Relaxed surfaces of Li2Sr2HfSe5 (C2/m)

Miller indices refer to the conventional cell with roughly a = 13.8 Å, b = 4.1 Å, c = 10.3 Å, beta = 120.5°. A slab's termination, or an adsorbate's site, needn't be the most stable one. Unless it was free, the lattice is the bulk crystal's, which may come from another functional.

A (10-1) slab (3 Hf, 6 Li, 15 Se and 6 Sr atoms), relaxed in r2SCAN:
30
Lattice="4.0579 0 0 0 12.2722 0 0 0 30.1985" pbc="T T F"
Li 0 5.988 7.924
Se 0 3.65 8.749
Se 2.029 6.941 8.922
Se 2.029 10.833 10.093
Sr 0 0.751 10.173
Hf 2.029 4.629 10.264
Sr 0 8.607 10.668
Se 2.029 2.402 11.691
Se 0 5.655 11.877
Li 2.029 11.104 12.597
Li 0 3.261 12.728
Se 2.029 8.691 13.474
Se 0 11.916 13.814
Sr 2.029 5.7 14.606
Se 0 3.468 15.099
Hf 0 9.604 15.099
Sr 2.029 1.235 15.592
Se 0 7.292 16.384
Se 2.029 10.517 16.724
Li 0 3.675 17.47
Li 2.029 8.104 17.602
Se 0 1.281 18.321
Se 2.029 4.534 18.508
Sr 0 10.601 19.53
Hf 2.029 2.307 19.935
Sr 0 6.185 20.026
Se 2.029 8.375 20.106
Se 2.029 12.267 21.276
Se 0 3.286 21.45
Li 0 0.947 22.274

A (10-1) slab (3 Hf, 6 Li, 15 Se and 6 Sr atoms), relaxed in r2SCAN with the first 10 atoms held:
30
Lattice="4.0579 0 0 0 12.2722 0 0 0 29.3758" pbc="T T F"
Li 2.029 11.353 12.622
Li 0 3.053 12.655
Se 2.029 8.771 13.444
Se 0 11.978 13.943
Sr 2.029 5.692 14.475
Se 0 3.468 15.099
Hf 0 9.604 15.099
Sr 2.029 1.244 15.724
Se 0 7.23 16.255
Se 2.029 10.437 16.754
Li 0 6.009 7.935
Li 2.029 9.299 8.179
Se 0 3.658 8.526
Se 2.029 7.048 8.835
Sr 0 0.858 9.883
Se 2.029 10.851 9.919
Hf 2.029 4.544 10.177
Sr 0 8.547 11.071
Se 2.029 2.303 11.491
Se 0 5.536 11.737
Li 0 3.621 17.537
Li 2.029 7.96 17.629
Se 0 1.206 18.275
Se 2.029 4.533 18.486
Sr 0 10.619 19.777
Hf 2.029 2.26 20.036
Se 2.029 8.304 20.083
Sr 0 6.064 20.165
Se 2.029 0.03 21.312
Se 0 3.223 21.43

A (10-1) slab (3 Hf, 6 Li, 15 Se and 6 Sr atoms), relaxed in r2SCAN with the first 10 atoms held:
30
Lattice="4.0579 0 0 0 12.2722 0 0 0 29.3758" pbc="T T F"
Li 2.029 11.353 12.622
Li 0 3.053 12.655
Se 2.029 8.771 13.444
Se 0 11.978 13.943
Sr 2.029 5.692 14.475
Se 0 3.468 15.099
Hf 0 9.604 15.099
Sr 2.029 1.244 15.724
Se 0 7.23 16.255
Se 2.029 10.437 16.754
Li 0 6.081 7.906
Li 2.029 9.357 8.107
Se 0 3.715 8.512
Se 2.029 7.089 8.866
Sr 0 0.857 9.84
Se 2.029 10.859 9.937
Hf 2.029 4.585 10.154
Sr 0 8.587 11.05
Se 2.029 2.329 11.445
Se 0 5.547 11.727
Li 0 3.648 17.55
Li 2.029 7.964 17.639
Se 0 1.204 18.245
Se 2.029 4.55 18.505
Sr 0 10.639 19.795
Hf 2.029 2.194 20.008
Se 2.029 8.32 20.093
Sr 0 6.082 20.172
Se 2.029 0.035 21.325
Se 0 3.197 21.383

A (31-1) slab (4 Hf, 8 Li, 20 Se and 8 Sr atoms), relaxed in r2SCAN:
40
Lattice="9.1729 0 0 2.6163 8.8026 0 0 0 27.0789" pbc="T T F"
Li 3.009 0.143 7.907
Se 3.17 2.585 8.068
Sr 4.103 5.484 8.494
Se 6.771 6.975 8.769
Se 3.301 8.656 8.815
Hf 0.911 2.394 9.355
Se 7.524 2.634 9.413
Se 10.326 5.246 9.462
Sr 9.403 8.352 9.625
Li 7.796 5.071 10.043
Li 4.082 2.515 10.55
Se 4.38 4.875 11.411
Sr 5.163 7.889 11.35
Se 1.583 2.338 11.818
Se 5.081 0.685 11.936
Hf 1.776 5.171 12.014
Se 11.22 7.796 12.39
Sr 7.586 2.247 12.626
Se 8.375 5.215 12.625
Li 8.685 7.615 13.25
Li 4.975 5.08 13.829
Sr 3.458 1.647 14.453
Se 5.286 7.481 14.454
Se 2.44 4.899 14.689
Se 5.963 3.208 15.143
Hf 2.712 7.524 15.064
Se 9.461 1.555 15.261
Sr 8.497 4.807 15.729
Se 9.281 7.821 15.668
Li 6.962 1.378 16.529
Li 5.865 7.625 17.036
Sr 4.258 4.344 17.454
Se 3.335 7.45 17.617
Se 3.52 1.259 17.666
Hf 0.961 1.499 17.724
Se 10.359 4.04 18.264
Se 6.889 5.721 18.309
Sr 9.558 7.212 18.585
Se 7.874 1.308 19.011
Li 8.035 3.751 19.172
